Relaxed structures: ZrNCl on InSe

In the stack, the two sheets are strained by up to about 3% to share a cell.

The stack (Cl8In6N8Se6Zr8), relaxed in r2SCAN+rVV10:
36
Lattice="7.081 0 0 -3.5405 6.1323 0 0 0 28.981" pbc="T T F"
Se 2.361 0 7.033
Se 5.898 2.045 7.034
Se 2.359 4.086 7.033
In 3.539 2.044 8.271
In 0 4.088 8.271
In 3.539 6.131 8.268
In 3.537 2.044 11.068
In 0.001 4.089 11.062
In 3.54 6.13 11.068
Se -1.179 2.053 12.295
Se 2.354 4.086 12.308
Se -1.178 6.125 12.303
Cl 2.077 1.202 15.7
Cl 5.617 1.18 15.709
Cl 0.307 4.258 15.685
Cl 3.859 4.259 15.693
Zr 0.31 2.214 17.523
Zr 3.85 2.214 17.524
Zr -1.46 5.279 17.521
Zr 2.08 5.281 17.522
N 0.311 0.169 18.002
N 3.849 0.169 18.002
N -1.46 3.236 18.001
N 2.08 3.238 18.001
N 0.311 2.214 19.729
N 3.851 2.214 19.729
N -1.46 5.28 19.729
N 2.081 5.281 19.729
Zr 0.311 0.171 20.208
Zr 3.851 0.17 20.208
Zr -1.459 3.237 20.208
Zr 2.081 3.237 20.208
Cl 2.083 1.193 22.035
Cl 5.623 1.194 22.035
Cl 0.312 4.259 22.035
Cl 3.853 4.259 22.035
